Relaxed structures from a DFT study of NH3 adsorbed on Mo(110) precovered with 8.0 O per nm²

They can include metastable forms and reference structures, such as a clean host or a free molecule. Learned potentials proposed many of the starting structures, and made any amorphous part.

A slab (H3Mo64NO9), relaxed in rev-vdW-DF2 with the first 32 atoms held:
77
Lattice="10.9074 0 0 -3.6358 10.2836 0 0 0 22.5" pbc="T T F"
Mo 0 0 6
Mo 2.727 0 6
Mo 5.454 0 6
Mo 8.181 0 6
Mo -0.909 2.571 6
Mo 1.818 2.571 6
Mo 4.545 2.571 6
Mo 7.272 2.571 6
Mo -1.818 5.142 6
Mo 0.909 5.142 6
Mo 3.636 5.142 6
Mo 6.363 5.142 6
Mo -2.727 7.713 6
Mo 0 7.713 6
Mo 2.727 7.713 6
Mo 5.454 7.713 6
Mo 0.909 1.285 8.226
Mo 3.636 1.285 8.226
Mo 6.363 1.285 8.226
Mo 9.089 1.285 8.226
Mo 0 3.856 8.226
Mo 2.727 3.856 8.226
Mo 5.454 3.856 8.226
Mo 8.181 3.856 8.226
Mo -0.909 6.427 8.226
Mo 1.818 6.427 8.226
Mo 4.545 6.427 8.226
Mo 7.272 6.427 8.226
Mo -1.818 8.998 8.226
Mo 0.909 8.998 8.226
Mo 3.636 8.998 8.226
Mo 6.363 8.998 8.226
Mo 2.708 0.003 10.41
Mo 6.332 5.148 10.422
Mo -3.612 10.273 10.438
Mo 1.812 10.281 10.429
Mo 4.552 10.277 10.429
Mo 1.826 2.555 10.472
Mo 4.529 2.566 10.494
Mo 7.258 2.568 10.487
Mo 9.991 2.569 10.509
Mo 0.912 5.145 10.461
Mo 3.613 5.134 10.496
Mo 9.074 5.16 10.494
Mo -0.026 7.739 10.453
Mo 2.735 7.707 10.515
Mo 5.457 7.714 10.486
Mo 8.171 7.722 10.477
Mo 0.996 1.287 12.637
Mo 0.801 9.077 12.573
Mo 6.254 9.052 12.643
Mo 3.732 1.314 12.661
Mo 6.484 1.276 12.675
Mo 9.204 1.254 12.697
Mo 0.013 3.902 12.666
Mo 5.463 3.901 12.667
Mo 8.027 3.952 12.694
Mo -0.92 6.419 12.69
Mo 4.591 6.358 12.705
Mo 7.209 6.383 12.671
Mo 1.71 6.511 12.705
Mo 3.551 9.064 12.697
Mo 2.587 3.937 12.824
Mo -1.78 9.058 12.803
O -0.325 2.237 13.831
O 7.853 2.243 13.848
O 5.116 2.316 13.829
O -1.351 4.794 13.846
O -2.443 7.346 13.845
O 4.971 8.087 13.841
O 2.099 8.184 13.835
O 2.375 2.223 13.885
O 3.103 5.545 13.893
N -1.894 9.678 15.034
H 2.032 0.354 15.26
H -2.834 9.53 15.416
H -1.269 9.029 15.525

A slab (H3Mo64NO9), relaxed in rev-vdW-DF2 with the first 32 atoms held:
77
Lattice="10.9074 0 0 -3.6358 10.2836 0 0 0 22.5" pbc="T T F"
Mo 0 0 6
Mo 2.727 0 6
Mo 5.454 0 6
Mo 8.181 0 6
Mo -0.909 2.571 6
Mo 1.818 2.571 6
Mo 4.545 2.571 6
Mo 7.272 2.571 6
Mo -1.818 5.142 6
Mo 0.909 5.142 6
Mo 3.636 5.142 6
Mo 6.363 5.142 6
Mo -2.727 7.713 6
Mo 0 7.713 6
Mo 2.727 7.713 6
Mo 5.454 7.713 6
Mo 0.909 1.285 8.226
Mo 3.636 1.285 8.226
Mo 6.363 1.285 8.226
Mo 9.089 1.285 8.226
Mo 0 3.856 8.226
Mo 2.727 3.856 8.226
Mo 5.454 3.856 8.226
Mo 8.181 3.856 8.226
Mo -0.909 6.427 8.226
Mo 1.818 6.427 8.226
Mo 4.545 6.427 8.226
Mo 7.272 6.427 8.226
Mo -1.818 8.998 8.226
Mo 0.909 8.998 8.226
Mo 3.636 8.998 8.226
Mo 6.363 8.998 8.226
Mo 8.171 0.023 10.441
Mo 1.827 2.564 10.434
Mo 4.554 2.573 10.428
Mo 7.242 2.58 10.396
Mo 9.987 2.563 10.428
Mo -0.03 7.709 10.449
Mo 2.736 0.011 10.483
Mo 5.447 0.014 10.476
Mo 0.88 5.139 10.493
Mo 3.63 5.148 10.511
Mo 6.362 5.12 10.47
Mo 9.072 5.134 10.512
Mo 2.722 7.735 10.496
Mo 5.46 7.717 10.459
Mo 8.175 7.691 10.5
Mo -3.623 10.273 10.508
Mo 6.344 1.298 12.649
Mo 8.98 1.349 12.559
Mo 0.819 1.35 12.692
Mo 3.52 1.365 12.678
Mo 0.112 3.85 12.661
Mo 2.845 3.838 12.706
Mo 5.552 3.825 12.679
Mo 8.271 3.861 12.661
Mo 1.641 6.528 12.692
Mo 4.545 6.463 12.676
Mo -1.757 8.954 12.669
Mo 0.866 8.995 12.662
Mo 3.647 8.964 12.695
Mo 6.256 9.074 12.705
Mo 7.152 6.506 12.763
Mo -0.839 6.525 12.901
O 2.218 0.376 13.85
O 10.279 0.47 13.826
O 4.218 4.82 13.843
O 2.119 10.017 13.821
O -1.265 4.729 13.874
O 1.487 4.802 13.864
O 6.928 4.829 13.856
O 3.174 7.355 13.857
O 7.647 8.122 13.88
N -0.932 6.984 15.144
H -1.867 7.346 15.372
H -0.24 7.636 15.521
H -0.813 6.07 15.597

A slab (H3Mo64NO9), relaxed in rev-vdW-DF2 with the first 32 atoms held:
77
Lattice="10.9074 0 0 -3.6358 10.2836 0 0 0 22.5" pbc="T T F"
Mo 0 0 6
Mo 2.727 0 6
Mo 5.454 0 6
Mo 8.181 0 6
Mo -0.909 2.571 6
Mo 1.818 2.571 6
Mo 4.545 2.571 6
Mo 7.272 2.571 6
Mo -1.818 5.142 6
Mo 0.909 5.142 6
Mo 3.636 5.142 6
Mo 6.363 5.142 6
Mo -2.727 7.713 6
Mo 0 7.713 6
Mo 2.727 7.713 6
Mo 5.454 7.713 6
Mo 0.909 1.285 8.226
Mo 3.636 1.285 8.226
Mo 6.363 1.285 8.226
Mo 9.089 1.285 8.226
Mo 0 3.856 8.226
Mo 2.727 3.856 8.226
Mo 5.454 3.856 8.226
Mo 8.181 3.856 8.226
Mo -0.909 6.427 8.226
Mo 1.818 6.427 8.226
Mo 4.545 6.427 8.226
Mo 7.272 6.427 8.226
Mo -1.818 8.998 8.226
Mo 0.909 8.998 8.226
Mo 3.636 8.998 8.226
Mo 6.363 8.998 8.226
Mo 9.98 2.582 10.43
Mo 3.631 5.16 10.447
Mo -2.722 7.707 10.434
Mo 0.004 7.717 10.414
Mo 2.72 7.717 10.407
Mo 5.45 7.7 10.439
Mo 2.712 0.003 10.51
Mo 10.896 0 10.487
Mo 1.805 2.587 10.497
Mo 4.548 2.57 10.46
Mo 7.249 2.564 10.499
Mo -1.816 5.15 10.494
Mo 0.909 5.16 10.473
Mo 6.345 5.15 10.533
Mo 1.82 10.27 10.472
Mo 4.534 10.277 10.486
Mo 1.75 6.411 12.594
Mo 3.716 9.031 12.616
Mo 3.648 1.309 12.676
Mo 9.095 1.325 12.667
Mo 0.756 1.376 12.71
Mo -0.065 3.814 12.682
Mo 2.73 3.818 12.689
Mo 8.239 3.773 12.7
Mo 5.34 3.942 12.72
Mo -1.033 6.495 12.675
Mo 4.438 6.497 12.699
Mo 7.183 6.485 12.71
Mo -1.704 8.969 12.695
Mo 0.983 8.951 12.663
Mo 6.474 8.984 12.677
Mo 6.199 1.344 12.833
O 1.237 4.85 13.823
O 8.604 5.506 13.849
O -0.329 9.938 13.843
O 5.102 10.006 13.823
O 2.277 2.206 13.86
O 6.734 2.952 13.878
O 5.811 5.554 13.872
O -3.063 9.947 13.853
O 2.375 9.914 13.871
N 3.812 6.958 14.932
H 3.47 7.884 15.215
H 3.141 6.266 15.286
H 4.705 6.785 15.41

A slab (Mo64O9), relaxed in rev-vdW-DF2 with the first 32 atoms held:
73
Lattice="10.9074 0 0 -3.6358 10.2836 0 0 0 22.5" pbc="T T F"
Mo 0 0 6
Mo 2.727 0 6
Mo 5.454 0 6
Mo 8.181 0 6
Mo -0.909 2.571 6
Mo 1.818 2.571 6
Mo 4.545 2.571 6
Mo 7.272 2.571 6
Mo -1.818 5.142 6
Mo 0.909 5.142 6
Mo 3.636 5.142 6
Mo 6.363 5.142 6
Mo -2.727 7.713 6
Mo 0 7.713 6
Mo 2.727 7.713 6
Mo 5.454 7.713 6
Mo 0.909 1.285 8.226
Mo 3.636 1.285 8.226
Mo 6.363 1.285 8.226
Mo 9.089 1.285 8.226
Mo 0 3.856 8.226
Mo 2.727 3.856 8.226
Mo 5.454 3.856 8.226
Mo 8.181 3.856 8.226
Mo -0.909 6.427 8.226
Mo 1.818 6.427 8.226
Mo 4.545 6.427 8.226
Mo 7.272 6.427 8.226
Mo -1.818 8.998 8.226
Mo 0.909 8.998 8.226
Mo 3.636 8.998 8.226
Mo 6.363 8.998 8.226
Mo 8.171 0.02 10.441
Mo 1.826 2.562 10.439
Mo 4.555 2.571 10.429
Mo 7.253 2.586 10.399
Mo 9.99 2.563 10.434
Mo -0.022 7.724 10.428
Mo 2.734 0.006 10.492
Mo 5.452 0.021 10.476
Mo 0.894 5.139 10.488
Mo 3.626 5.142 10.513
Mo 6.366 5.125 10.48
Mo 9.073 5.136 10.494
Mo 2.716 7.732 10.499
Mo 5.459 7.713 10.465
Mo 8.162 7.702 10.495
Mo -3.627 10.275 10.516
Mo 6.34 1.284 12.647
Mo 8.981 1.354 12.569
Mo 0.82 1.345 12.701
Mo 3.522 1.348 12.682
Mo 0.114 3.842 12.677
Mo 2.843 3.823 12.701
Mo 5.538 3.81 12.674
Mo 8.262 3.856 12.671
Mo -0.905 6.462 12.668
Mo 1.66 6.519 12.701
Mo 4.554 6.455 12.676
Mo -1.768 8.925 12.7
Mo 0.842 8.951 12.677
Mo 3.636 8.964 12.693
Mo 6.245 9.083 12.71
Mo 7.126 6.495 12.837
O 2.228 0.365 13.844
O 10.279 0.466 13.832
O 1.481 4.806 13.847
O 4.213 4.805 13.837
O -1.264 4.873 13.821
O 2.097 10.01 13.809
O 6.907 4.802 13.866
O 3.179 7.354 13.851
O 7.641 8.112 13.876
